Relaxed structures from a DFT study of the gas-phase reaction HfCpCl3 + Si(NH2)3 → HfCpCl2 + SiCl(NH2)3; second reactant: a molecular model of a K centre, surface modeled: silicon nitride

They can include metastable forms and fragments. Learned potentials proposed many of the starting structures.

The reactants' complex (5 C, 3 Cl, 11 H, 1 Hf, 3 N and 1 Si atoms, doublet), relaxed in ωB97X-D3(BJ):
24
pbc="F F F"
Hf 0.27 -0.189 -0.636
C -1.691 0.726 -1.892
H -1.642 1.774 -2.184
C -1.231 -0.375 -2.652
H -0.763 -0.322 -3.632
C -1.422 -1.548 -1.887
H -1.128 -2.557 -2.172
C -2.023 -1.176 -0.656
H -2.285 -1.86 0.151
C -2.189 0.23 -0.66
H -2.602 0.838 0.145
Cl 0.925 -2.506 0.006
Cl 0.33 2.209 0.048
Cl 1.86 0.036 -2.442
N 2.317 0.038 0.585
H 2.799 0.887 0.314
H 2.866 -0.776 0.332
Si 1.578 0.049 2.188
N -0.111 -0.289 1.725
H -0.427 -1.226 1.946
H -0.761 0.397 2.095
N 1.675 1.548 2.977
H 2.237 1.687 3.8
H 1.417 2.404 2.504
